Relaxed structures from a DFT study of the reaction Cl* + H* → HCl(g) (recombinative desorption) at neighbouring atoms of two dimers in one row (Si-Cl and Si-H) on otherwise clean Si(001)-2×1, with one C atom in the nearest like top site that isn't bonded to the site

They can include metastable forms and reference structures, such as a clean host or a free molecule. Learned potentials proposed many of the starting structures, and made any amorphous part.

A slab (CClH33Si111), relaxed in r2SCAN+rVV10 with the first 64 atoms held:
146
Lattice="15.3748 0 0 0 15.3748 0 0 0 22.5" pbc="T T F"
H 1.922 0.789 6
H 5.766 0.789 6
H 9.609 0.789 6
H 13.453 0.789 6
H 1.922 3.055 6
H 5.766 3.055 6
H 9.609 3.055 6
H 13.453 3.055 6
H 1.922 4.633 6
H 5.766 4.633 6
H 9.609 4.633 6
H 13.453 4.633 6
H 1.922 6.899 6
H 5.766 6.899 6
H 9.609 6.899 6
H 13.453 6.899 6
H 1.922 8.476 6
H 5.766 8.476 6
H 9.609 8.476 6
H 13.453 8.476 6
H 1.922 10.742 6
H 5.766 10.742 6
H 9.609 10.742 6
H 13.453 10.742 6
H 1.922 12.32 6
H 5.766 12.32 6
H 9.609 12.32 6
H 13.453 12.32 6
H 1.922 14.586 6
H 5.766 14.586 6
H 9.609 14.586 6
H 13.453 14.586 6
Si 1.922 1.922 6.968
Si 5.766 1.922 6.968
Si 9.609 1.922 6.968
Si 13.453 1.922 6.968
Si 1.922 5.766 6.968
Si 5.766 5.766 6.968
Si 9.609 5.766 6.968
Si 13.453 5.766 6.968
Si 1.922 9.609 6.968
Si 5.766 9.609 6.968
Si 9.609 9.609 6.968
Si 13.453 9.609 6.968
Si 1.922 13.453 6.968
Si 5.766 13.453 6.968
Si 9.609 13.453 6.968
Si 13.453 13.453 6.968
Si 0 1.922 8.327
Si 3.844 1.922 8.327
Si 7.687 1.922 8.327
Si 11.531 1.922 8.327
Si 0 5.766 8.327
Si 3.844 5.766 8.327
Si 7.687 5.766 8.327
Si 11.531 5.766 8.327
Si 0 9.609 8.327
Si 3.844 9.609 8.327
Si 7.687 9.609 8.327
Si 11.531 9.609 8.327
Si 0 13.453 8.327
Si 3.844 13.453 8.327
Si 7.687 13.453 8.327
Si 11.531 13.453 8.327
Si 3.881 0.007 9.695
Si 15.327 0.003 9.674
Si 3.891 3.843 9.67
Si 7.658 3.844 9.673
Si 11.582 3.847 9.675
Si 15.35 3.845 9.694
Si 3.885 7.679 9.697
Si 7.652 7.7 9.701
Si 11.573 7.695 9.68
Si 15.328 7.683 9.679
Si 3.898 11.532 9.679
Si 7.654 11.529 9.68
Si 11.567 11.527 9.697
Si 15.347 11.528 9.689
Si 7.624 15.369 9.681
Si 11.556 15.369 9.676
Si 1.902 0.003 10.938
Si 1.948 3.845 10.946
Si 9.626 3.873 10.917
Si 1.906 7.68 10.94
Si 1.944 11.529 10.94
Si 9.589 15.341 10.924
Si 9.629 7.757 10.956
Si 9.602 11.52 10.962
Si 13.438 0.009 11.12
Si 5.767 3.84 11.115
Si 13.458 3.854 11.145
Si 13.448 7.668 11.137
Si 5.779 11.529 11.138
Si 13.459 11.513 11.148
Si 5.76 0.024 11.171
Si 5.768 7.655 11.17
Si 9.572 1.91 12.182
Si 9.599 5.816 12.21
Si 1.925 1.92 12.271
Si 1.922 5.765 12.279
Si 1.921 9.604 12.263
Si 9.537 13.441 12.269
Si 1.92 13.454 12.26
Si 9.587 9.65 12.352
Si 13.462 1.925 12.538
Si 5.748 9.597 12.539
Si 5.756 13.457 12.546
Si 13.487 13.462 12.515
Si 5.802 1.97 12.578
Si 5.801 5.708 12.575
Si 13.422 5.758 12.577
Si 13.466 9.579 12.552
Si 11.389 1.907 13.723
Si 11.45 13.426 13.738
Si 0.108 1.811 13.806
Si 3.748 2.037 13.805
Si 7.887 2.13 13.784
Si 7.88 5.519 13.773
Si 3.751 5.643 13.808
Si 0.096 5.872 13.808
Si 11.353 5.885 13.793
Si 0.115 9.482 13.806
Si 7.746 9.512 13.81
Si 3.73 9.708 13.797
Si 3.73 13.349 13.796
Si 7.765 13.543 13.819
Si 0.115 13.564 13.804
Si 11.471 9.403 13.855
C 8.523 3.828 14.304
Si 10.316 3.877 14.387
Si 2.859 0.009 14.534
Si 0.982 3.845 14.54
Si 2.866 7.671 14.54
Si 10.642 11.422 14.545
Si 0.984 11.522 14.53
Si 10.379 15.346 14.518
Si 8.428 7.534 14.99
Si 8.297 11.514 14.96
Si 8.199 0.129 15.16
Si 3.206 11.529 15.248
Si 0.632 0.001 15.269
Si 3.2 3.84 15.266
Si 10.84 7.633 15.282
Si 0.64 7.676 15.272
H 8.019 11.527 16.424
Cl 7.49 7.572 16.858

A slab (CClH33Si111), relaxed in r2SCAN+rVV10 with the first 64 atoms held:
146
Lattice="15.3748 0 0 0 15.3748 0 0 0 22.5" pbc="T T F"
H 1.922 0.789 6
H 5.766 0.789 6
H 9.609 0.789 6
H 13.453 0.789 6
H 1.922 3.055 6
H 5.766 3.055 6
H 9.609 3.055 6
H 13.453 3.055 6
H 1.922 4.633 6
H 5.766 4.633 6
H 9.609 4.633 6
H 13.453 4.633 6
H 1.922 6.899 6
H 5.766 6.899 6
H 9.609 6.899 6
H 13.453 6.899 6
H 1.922 8.476 6
H 5.766 8.476 6
H 9.609 8.476 6
H 13.453 8.476 6
H 1.922 10.742 6
H 5.766 10.742 6
H 9.609 10.742 6
H 13.453 10.742 6
H 1.922 12.32 6
H 5.766 12.32 6
H 9.609 12.32 6
H 13.453 12.32 6
H 1.922 14.586 6
H 5.766 14.586 6
H 9.609 14.586 6
H 13.453 14.586 6
Si 1.922 1.922 6.968
Si 5.766 1.922 6.968
Si 9.609 1.922 6.968
Si 13.453 1.922 6.968
Si 1.922 5.766 6.968
Si 5.766 5.766 6.968
Si 9.609 5.766 6.968
Si 13.453 5.766 6.968
Si 1.922 9.609 6.968
Si 5.766 9.609 6.968
Si 9.609 9.609 6.968
Si 13.453 9.609 6.968
Si 1.922 13.453 6.968
Si 5.766 13.453 6.968
Si 9.609 13.453 6.968
Si 13.453 13.453 6.968
Si 0 1.922 8.327
Si 3.844 1.922 8.327
Si 7.687 1.922 8.327
Si 11.531 1.922 8.327
Si 0 5.766 8.327
Si 3.844 5.766 8.327
Si 7.687 5.766 8.327
Si 11.531 5.766 8.327
Si 0 9.609 8.327
Si 3.844 9.609 8.327
Si 7.687 9.609 8.327
Si 11.531 9.609 8.327
Si 0 13.453 8.327
Si 3.844 13.453 8.327
Si 7.687 13.453 8.327
Si 11.531 13.453 8.327
Si 3.909 0.009 9.686
Si 15.356 0.005 9.687
Si 3.851 3.844 9.681
Si 7.627 3.844 9.678
Si 11.548 3.84 9.678
Si 15.305 3.843 9.685
Si 3.916 7.68 9.688
Si 7.67 7.698 9.689
Si 11.6 7.694 9.683
Si 15.361 7.683 9.69
Si 3.865 11.531 9.686
Si 7.63 11.529 9.686
Si 11.547 11.529 9.69
Si 15.313 11.53 9.681
Si 7.655 15.37 9.675
Si 11.598 15.37 9.678
Si 1.952 0.005 10.941
Si 1.884 3.846 10.943
Si 9.585 3.846 10.928
Si 1.959 7.681 10.943
Si 9.645 7.742 10.936
Si 1.894 11.529 10.938
Si 9.629 15.327 10.908
Si 9.581 11.511 10.957
Si 13.478 0.016 11.149
Si 13.416 3.844 11.145
Si 5.73 3.857 11.124
Si 13.482 7.668 11.15
Si 5.746 11.526 11.145
Si 13.428 11.524 11.141
Si 5.798 0.033 11.153
Si 5.801 7.662 11.158
Si 9.622 1.868 12.2
Si 9.609 5.808 12.197
Si 1.92 1.924 12.271
Si 1.925 5.763 12.28
Si 1.926 9.607 12.264
Si 9.6 9.632 12.329
Si 9.607 13.432 12.259
Si 1.92 13.454 12.26
Si 5.757 9.593 12.546
Si 13.467 9.595 12.543
Si 5.742 13.473 12.528
Si 13.468 13.458 12.534
Si 13.428 1.936 12.574
Si 5.786 1.974 12.57
Si 5.809 5.729 12.582
Si 13.423 5.747 12.575
Si 3.74 1.833 13.804
Si 11.361 1.81 13.801
Si 0.099 2.033 13.81
Si 7.857 2.231 13.78
Si 7.9 5.553 13.769
Si 0.095 5.652 13.81
Si 3.755 5.867 13.809
Si 11.355 5.882 13.787
Si 11.47 9.432 13.836
Si 3.737 9.495 13.804
Si 7.77 9.52 13.804
Si 0.115 9.708 13.798
Si 0.112 13.347 13.8
Si 7.771 13.493 13.759
Si 3.729 13.569 13.8
Si 11.437 13.564 13.77
C 8.55 3.869 14.32
Si 10.352 3.855 14.406
Si 0.991 0.006 14.536
Si 2.845 3.854 14.548
Si 0.992 7.676 14.538
Si 2.858 11.529 14.53
Si 10.725 11.491 14.523
Si 8.694 0.159 14.579
Si 8.38 11.517 14.946
Si 8.468 7.554 15
Si 3.218 0.011 15.259
Si 0.622 3.844 15.272
Si 10.883 7.647 15.296
Si 3.216 7.681 15.262
Si 0.633 11.528 15.253
Si 10.916 15.365 15.261
H 8.06 11.566 16.4
Cl 7.525 7.582 16.865

A slab (CH32Si111), relaxed in r2SCAN+rVV10 with the first 64 atoms held:
144
Lattice="15.3748 0 0 0 15.3748 0 0 0 22.5" pbc="T T F"
H 1.922 0.789 6
H 5.766 0.789 6
H 9.609 0.789 6
H 13.453 0.789 6
H 1.922 3.055 6
H 5.766 3.055 6
H 9.609 3.055 6
H 13.453 3.055 6
H 1.922 4.633 6
H 5.766 4.633 6
H 9.609 4.633 6
H 13.453 4.633 6
H 1.922 6.899 6
H 5.766 6.899 6
H 9.609 6.899 6
H 13.453 6.899 6
H 1.922 8.476 6
H 5.766 8.476 6
H 9.609 8.476 6
H 13.453 8.476 6
H 1.922 10.742 6
H 5.766 10.742 6
H 9.609 10.742 6
H 13.453 10.742 6
H 1.922 12.32 6
H 5.766 12.32 6
H 9.609 12.32 6
H 13.453 12.32 6
H 1.922 14.586 6
H 5.766 14.586 6
H 9.609 14.586 6
H 13.453 14.586 6
Si 1.922 1.922 6.968
Si 5.766 1.922 6.968
Si 9.609 1.922 6.968
Si 13.453 1.922 6.968
Si 1.922 5.766 6.968
Si 5.766 5.766 6.968
Si 9.609 5.766 6.968
Si 13.453 5.766 6.968
Si 1.922 9.609 6.968
Si 5.766 9.609 6.968
Si 9.609 9.609 6.968
Si 13.453 9.609 6.968
Si 1.922 13.453 6.968
Si 5.766 13.453 6.968
Si 9.609 13.453 6.968
Si 13.453 13.453 6.968
Si 0 1.922 8.327
Si 3.844 1.922 8.327
Si 7.687 1.922 8.327
Si 11.531 1.922 8.327
Si 0 5.766 8.327
Si 3.844 5.766 8.327
Si 7.687 5.766 8.327
Si 11.531 5.766 8.327
Si 0 9.609 8.327
Si 3.844 9.609 8.327
Si 7.687 9.609 8.327
Si 11.531 9.609 8.327
Si 0 13.453 8.327
Si 3.844 13.453 8.327
Si 7.687 13.453 8.327
Si 11.531 13.453 8.327
Si 3.917 0.006 9.692
Si 15.356 0.003 9.692
Si 3.847 3.844 9.679
Si 7.622 3.844 9.674
Si 11.548 3.844 9.678
Si 15.303 3.844 9.686
Si 3.917 7.681 9.692
Si 7.661 7.691 9.675
Si 11.606 7.69 9.675
Si 15.356 7.684 9.692
Si 3.866 11.531 9.689
Si 7.629 11.531 9.687
Si 11.544 11.531 9.692
Si 15.31 11.531 9.685
Si 7.661 15.371 9.675
Si 11.606 15.372 9.675
Si 1.956 0.003 10.943
Si 1.883 3.844 10.943
Si 9.578 3.843 10.922
Si 1.956 7.685 10.943
Si 9.638 7.737 10.897
Si 1.893 11.531 10.941
Si 9.638 15.324 10.897
Si 9.577 11.531 10.959
Si 5.728 3.843 11.12
Si 5.747 11.531 11.15
Si 13.424 11.531 11.149
Si 5.81 0.019 11.164
Si 13.477 0.008 11.159
Si 13.414 3.844 11.15
Si 5.81 7.668 11.164
Si 13.477 7.68 11.159
Si 9.626 1.868 12.185
Si 9.627 5.819 12.185
Si 1.923 1.923 12.273
Si 1.923 5.764 12.273
Si 1.925 9.609 12.268
Si 9.61 9.609 12.276
Si 1.925 13.454 12.267
Si 9.61 13.452 12.275
Si 13.428 1.934 12.578
Si 5.795 1.966 12.571
Si 5.794 5.721 12.571
Si 13.428 5.753 12.579
Si 5.775 9.6 12.555
Si 13.45 9.608 12.561
Si 5.775 13.462 12.556
Si 13.45 13.454 12.562
Si 3.747 1.827 13.806
Si 11.358 1.801 13.798
Si 0.101 2.03 13.811
Si 7.875 2.196 13.767
Si 7.875 5.49 13.767
Si 0.101 5.655 13.811
Si 3.747 5.862 13.806
Si 11.358 5.887 13.798
Si 3.743 9.499 13.8
Si 11.417 9.496 13.812
Si 7.803 9.649 13.81
Si 0.111 9.714 13.806
Si 0.112 13.346 13.806
Si 7.804 13.412 13.81
Si 3.743 13.565 13.8
Si 11.417 13.568 13.812
C 8.562 3.843 14.329
Si 10.362 3.844 14.418
Si 0.995 0.003 14.539
Si 2.846 3.844 14.546
Si 0.994 7.682 14.539
Si 2.871 11.532 14.537
Si 10.53 11.532 14.528
Si 8.684 0.109 14.584
Si 8.683 7.578 14.584
Si 8.311 11.531 15.232
Si 3.222 0.005 15.257
Si 10.908 0.004 15.284
Si 0.624 3.843 15.272
Si 3.222 7.683 15.257
Si 10.909 7.684 15.284
Si 0.647 11.53 15.259

A slab (CH32Si111), relaxed in r2SCAN+rVV10 with the first 64 atoms held:
144
Lattice="15.3748 0 0 0 15.3748 0 0 0 22.5" pbc="T T F"
H 1.922 0.789 6
H 5.766 0.789 6
H 9.609 0.789 6
H 13.453 0.789 6
H 1.922 3.055 6
H 5.766 3.055 6
H 9.609 3.055 6
H 13.453 3.055 6
H 1.922 4.633 6
H 5.766 4.633 6
H 9.609 4.633 6
H 13.453 4.633 6
H 1.922 6.899 6
H 5.766 6.899 6
H 9.609 6.899 6
H 13.453 6.899 6
H 1.922 8.476 6
H 5.766 8.476 6
H 9.609 8.476 6
H 13.453 8.476 6
H 1.922 10.742 6
H 5.766 10.742 6
H 9.609 10.742 6
H 13.453 10.742 6
H 1.922 12.32 6
H 5.766 12.32 6
H 9.609 12.32 6
H 13.453 12.32 6
H 1.922 14.586 6
H 5.766 14.586 6
H 9.609 14.586 6
H 13.453 14.586 6
Si 1.922 1.922 6.968
Si 5.766 1.922 6.968
Si 9.609 1.922 6.968
Si 13.453 1.922 6.968
Si 1.922 5.766 6.968
Si 5.766 5.766 6.968
Si 9.609 5.766 6.968
Si 13.453 5.766 6.968
Si 1.922 9.609 6.968
Si 5.766 9.609 6.968
Si 9.609 9.609 6.968
Si 13.453 9.609 6.968
Si 1.922 13.453 6.968
Si 5.766 13.453 6.968
Si 9.609 13.453 6.968
Si 13.453 13.453 6.968
Si 0 1.922 8.327
Si 3.844 1.922 8.327
Si 7.687 1.922 8.327
Si 11.531 1.922 8.327
Si 0 5.766 8.327
Si 3.844 5.766 8.327
Si 7.687 5.766 8.327
Si 11.531 5.766 8.327
Si 0 9.609 8.327
Si 3.844 9.609 8.327
Si 7.687 9.609 8.327
Si 11.531 9.609 8.327
Si 0 13.453 8.327
Si 3.844 13.453 8.327
Si 7.687 13.453 8.327
Si 11.531 13.453 8.327
Si 3.877 0.006 9.697
Si 15.316 -0.001 9.684
Si 3.895 3.844 9.67
Si 7.658 3.844 9.671
Si 11.59 3.844 9.666
Si 15.359 3.844 9.686
Si 3.877 7.682 9.697
Si 7.624 7.691 9.682
Si 11.554 7.694 9.679
Si 15.315 7.688 9.684
Si 3.908 11.531 9.685
Si 7.674 11.531 9.691
Si 11.584 11.531 9.693
Si 15.351 11.531 9.692
Si 7.624 15.371 9.682
Si 11.553 15.368 9.679
Si 1.898 0.002 10.94
Si 1.951 3.844 10.945
Si 9.635 3.844 10.903
Si 1.897 7.687 10.94
Si 9.585 7.742 10.925
Si 1.951 11.532 10.941
Si 9.585 15.32 10.926
Si 9.633 11.531 10.967
Si 5.77 3.844 11.118
Si 13.469 3.844 11.127
Si 13.424 7.695 11.143
Si 5.797 11.531 11.148
Si 13.424 15.367 11.143
Si 5.759 0.022 11.172
Si 5.759 7.665 11.172
Si 13.47 11.532 11.156
Si 9.569 1.892 12.178
Si 9.569 5.796 12.179
Si 1.924 1.92 12.27
Si 1.923 5.768 12.271
Si 1.918 9.609 12.266
Si 9.596 9.619 12.303
Si 9.596 13.443 12.304
Si 1.919 13.455 12.267
Si 13.462 1.929 12.535
Si 13.461 5.758 12.534
Si 5.798 1.97 12.574
Si 5.799 5.717 12.574
Si 5.766 9.604 12.556
Si 13.439 9.607 12.572
Si 5.766 13.458 12.556
Si 13.439 13.456 12.572
Si 11.39 1.896 13.715
Si 11.39 5.792 13.716
Si 0.107 1.811 13.806
Si 3.747 2.038 13.804
Si 7.878 2.128 13.778
Si 3.747 5.649 13.804
Si 7.879 5.56 13.779
Si 0.105 5.875 13.806
Si 0.105 9.5 13.806
Si 7.775 9.463 13.835
Si 3.734 9.714 13.801
Si 11.411 9.733 13.846
Si 3.735 13.349 13.802
Si 11.412 13.33 13.847
Si 0.106 13.562 13.806
Si 7.775 13.597 13.835
C 8.492 3.843 14.286
Si 10.28 3.844 14.342
Si 2.862 0.009 14.538
Si 0.983 3.843 14.538
Si 2.858 7.679 14.533
Si 10.434 7.745 14.531
Si 0.99 11.531 14.539
Si 10.435 15.318 14.53
Si 8.651 11.53 14.573
Si 8.245 0.159 15.183
Si 8.245 7.527 15.185
Si 0.635 -0.001 15.266
Si 3.201 3.844 15.262
Si 0.632 7.687 15.266
Si 3.214 11.531 15.258
Si 10.879 11.531 15.299

A slab (CClH35Si111), relaxed in r2SCAN+rVV10 with the first 64 atoms held:
148
Lattice="15.3748 0 0 0 15.3748 0 0 0 22.5" pbc="T T F"
H 1.922 0.789 6
H 5.766 0.789 6
H 9.609 0.789 6
H 13.453 0.789 6
H 1.922 3.055 6
H 5.766 3.055 6
H 9.609 3.055 6
H 13.453 3.055 6
H 1.922 4.633 6
H 5.766 4.633 6
H 9.609 4.633 6
H 13.453 4.633 6
H 1.922 6.899 6
H 5.766 6.899 6
H 9.609 6.899 6
H 13.453 6.899 6
H 1.922 8.476 6
H 5.766 8.476 6
H 9.609 8.476 6
H 13.453 8.476 6
H 1.922 10.742 6
H 5.766 10.742 6
H 9.609 10.742 6
H 13.453 10.742 6
H 1.922 12.32 6
H 5.766 12.32 6
H 9.609 12.32 6
H 13.453 12.32 6
H 1.922 14.586 6
H 5.766 14.586 6
H 9.609 14.586 6
H 13.453 14.586 6
Si 1.922 1.922 6.968
Si 5.766 1.922 6.968
Si 9.609 1.922 6.968
Si 13.453 1.922 6.968
Si 1.922 5.766 6.968
Si 5.766 5.766 6.968
Si 9.609 5.766 6.968
Si 13.453 5.766 6.968
Si 1.922 9.609 6.968
Si 5.766 9.609 6.968
Si 9.609 9.609 6.968
Si 13.453 9.609 6.968
Si 1.922 13.453 6.968
Si 5.766 13.453 6.968
Si 9.609 13.453 6.968
Si 13.453 13.453 6.968
Si 0 1.922 8.327
Si 3.844 1.922 8.327
Si 7.687 1.922 8.327
Si 11.531 1.922 8.327
Si 0 5.766 8.327
Si 3.844 5.766 8.327
Si 7.687 5.766 8.327
Si 11.531 5.766 8.327
Si 0 9.609 8.327
Si 3.844 9.609 8.327
Si 7.687 9.609 8.327
Si 11.531 9.609 8.327
Si 0 13.453 8.327
Si 3.844 13.453 8.327
Si 7.687 13.453 8.327
Si 11.531 13.453 8.327
Si 3.912 0.008 9.689
Si 15.35 0.003 9.694
Si 3.854 3.843 9.679
Si 7.632 3.846 9.68
Si 11.55 3.841 9.676
Si 15.312 3.841 9.681
Si 3.911 7.681 9.688
Si 7.654 7.691 9.674
Si 11.594 7.692 9.678
Si 15.355 7.685 9.692
Si 3.866 11.532 9.688
Si 7.638 11.529 9.689
Si 11.55 11.53 9.689
Si 15.315 11.532 9.682
Si 7.66 15.372 9.677
Si 11.595 15.37 9.682
Si 1.952 0.003 10.941
Si 1.889 3.844 10.941
Si 9.592 3.846 10.935
Si 1.954 7.684 10.944
Si 9.624 7.737 10.906
Si 1.895 11.531 10.941
Si 9.628 15.319 10.918
Si 9.589 11.519 10.963
Si 5.733 3.85 11.124
Si 13.423 3.834 11.136
Si 5.749 11.532 11.143
Si 13.431 11.538 11.142
Si 5.804 0.028 11.157
Si 13.469 0.005 11.163
Si 5.799 7.665 11.157
Si 13.471 7.683 11.152
Si 9.625 1.869 12.204
Si 9.601 5.819 12.189
Si 1.923 1.924 12.271
Si 1.928 5.762 12.274
Si 1.926 9.608 12.269
Si 9.609 9.603 12.281
Si 9.632 13.437 12.277
Si 1.924 13.455 12.266
Si 5.762 9.6 12.542
Si 13.455 9.613 12.548
Si 5.761 13.469 12.539
Si 13.43 1.936 12.579
Si 5.792 1.97 12.574
Si 5.8 5.726 12.576
Si 13.455 5.744 12.55
Si 13.438 13.454 12.568
Si 11.386 5.813 13.744
Si 3.745 1.83 13.806
Si 11.364 1.805 13.813
Si 0.103 2.032 13.81
Si 7.865 2.214 13.785
Si 7.888 5.541 13.767
Si 0.108 5.647 13.81
Si 3.751 5.865 13.808
Si 3.742 9.498 13.804
Si 7.793 9.565 13.777
Si 11.417 9.615 13.783
Si 0.109 9.716 13.8
Si 0.107 13.346 13.799
Si 7.796 13.474 13.773
Si 11.398 13.514 13.817
Si 3.739 13.568 13.801
C 8.55 3.867 14.331
Si 10.345 3.829 14.426
Si 0.994 0.002 14.535
Si 2.844 3.849 14.546
Si 0.99 7.682 14.533
Si 2.866 11.533 14.535
Si 8.715 0.142 14.581
Si 8.382 7.57 14.966
Si 10.787 7.698 15.006
Si 8.421 11.521 14.996
Si 10.826 11.549 14.993
Si 3.221 0.009 15.261
Si 0.62 3.839 15.282
Si 3.214 7.682 15.261
Si 0.642 11.532 15.252
Si 10.925 15.36 15.258
H 11.32 7.654 16.398
H 7.869 11.538 16.381
H 11.341 11.525 16.393
Cl 7.605 7.626 16.897

A slab (CClH33Si111), relaxed in r2SCAN+rVV10 with the first 64 atoms held:
146
Lattice="15.3748 0 0 0 15.3748 0 0 0 22.5" pbc="T T F"
H 1.922 0.789 6
H 5.766 0.789 6
H 9.609 0.789 6
H 13.453 0.789 6
H 1.922 3.055 6
H 5.766 3.055 6
H 9.609 3.055 6
H 13.453 3.055 6
H 1.922 4.633 6
H 5.766 4.633 6
H 9.609 4.633 6
H 13.453 4.633 6
H 1.922 6.899 6
H 5.766 6.899 6
H 9.609 6.899 6
H 13.453 6.899 6
H 1.922 8.476 6
H 5.766 8.476 6
H 9.609 8.476 6
H 13.453 8.476 6
H 1.922 10.742 6
H 5.766 10.742 6
H 9.609 10.742 6
H 13.453 10.742 6
H 1.922 12.32 6
H 5.766 12.32 6
H 9.609 12.32 6
H 13.453 12.32 6
H 1.922 14.586 6
H 5.766 14.586 6
H 9.609 14.586 6
H 13.453 14.586 6
Si 1.922 1.922 6.968
Si 5.766 1.922 6.968
Si 9.609 1.922 6.968
Si 13.453 1.922 6.968
Si 1.922 5.766 6.968
Si 5.766 5.766 6.968
Si 9.609 5.766 6.968
Si 13.453 5.766 6.968
Si 1.922 9.609 6.968
Si 5.766 9.609 6.968
Si 9.609 9.609 6.968
Si 13.453 9.609 6.968
Si 1.922 13.453 6.968
Si 5.766 13.453 6.968
Si 9.609 13.453 6.968
Si 13.453 13.453 6.968
Si 0 1.922 8.327
Si 3.844 1.922 8.327
Si 7.687 1.922 8.327
Si 11.531 1.922 8.327
Si 0 5.766 8.327
Si 3.844 5.766 8.327
Si 7.687 5.766 8.327
Si 11.531 5.766 8.327
Si 0 9.609 8.327
Si 3.844 9.609 8.327
Si 7.687 9.609 8.327
Si 11.531 9.609 8.327
Si 0 13.453 8.327
Si 3.844 13.453 8.327
Si 7.687 13.453 8.327
Si 11.531 13.453 8.327
Si 3.91 0.009 9.688
Si 15.351 0.004 9.693
Si 3.853 3.843 9.679
Si 7.628 3.846 9.677
Si 11.548 3.841 9.676
Si 15.312 3.842 9.68
Si 3.912 7.68 9.687
Si 7.657 7.692 9.677
Si 11.592 7.693 9.68
Si 15.356 7.685 9.69
Si 3.868 11.532 9.687
Si 7.642 11.528 9.693
Si 11.548 11.529 9.691
Si 15.316 11.533 9.681
Si 7.658 15.372 9.676
Si 11.594 15.37 9.682
Si 1.952 0.003 10.942
Si 1.888 3.843 10.942
Si 9.587 3.84 10.93
Si 1.955 7.684 10.943
Si 9.626 7.734 10.915
Si 1.896 11.532 10.939
Si 9.626 15.315 10.916
Si 9.593 11.514 10.975
Si 5.73 3.849 11.123
Si 13.424 3.835 11.133
Si 13.473 7.683 11.149
Si 5.75 11.533 11.144
Si 13.432 11.54 11.14
Si 5.801 0.029 11.156
Si 13.47 0.008 11.16
Si 5.798 7.666 11.156
Si 9.619 1.865 12.2
Si 9.592 5.811 12.188
Si 1.921 1.923 12.273
Si 1.928 5.763 12.272
Si 1.926 9.609 12.266
Si 9.603 9.597 12.305
Si 9.63 13.435 12.282
Si 1.921 13.454 12.266
Si 13.459 5.745 12.547
Si 5.76 9.6 12.542
Si 13.47 9.614 12.543
Si 5.76 13.473 12.539
Si 13.43 1.938 12.575
Si 5.791 1.97 12.573
Si 5.798 5.726 12.573
Si 13.446 13.457 12.562
Si 11.39 5.812 13.737
Si 3.744 1.83 13.806
Si 11.363 1.812 13.801
Si 0.101 2.034 13.812
Si 7.863 2.215 13.784
Si 7.882 5.537 13.766
Si 0.109 5.652 13.809
Si 3.751 5.865 13.806
Si 3.739 9.5 13.8
Si 7.78 9.561 13.791
Si 11.447 9.618 13.791
Si 0.116 9.721 13.802
Si 0.108 13.349 13.802
Si 7.792 13.481 13.774
Si 11.412 13.535 13.81
Si 3.737 13.57 13.8
C 8.544 3.866 14.331
Si 10.34 3.833 14.415
Si 0.989 0.005 14.539
Si 2.846 3.849 14.548
Si 0.992 7.686 14.533
Si 2.863 11.535 14.532
Si 8.714 0.147 14.58
Si 10.805 11.56 14.915
Si 8.372 7.562 14.966
Si 10.767 7.696 14.952
Si 8.417 11.525 14.993
Si 3.217 0.009 15.259
Si 10.929 0 15.252
Si 0.623 3.843 15.277
Si 3.215 7.684 15.256
Si 0.64 11.536 15.26
H 7.888 11.548 16.386
Cl 7.616 7.598 16.904
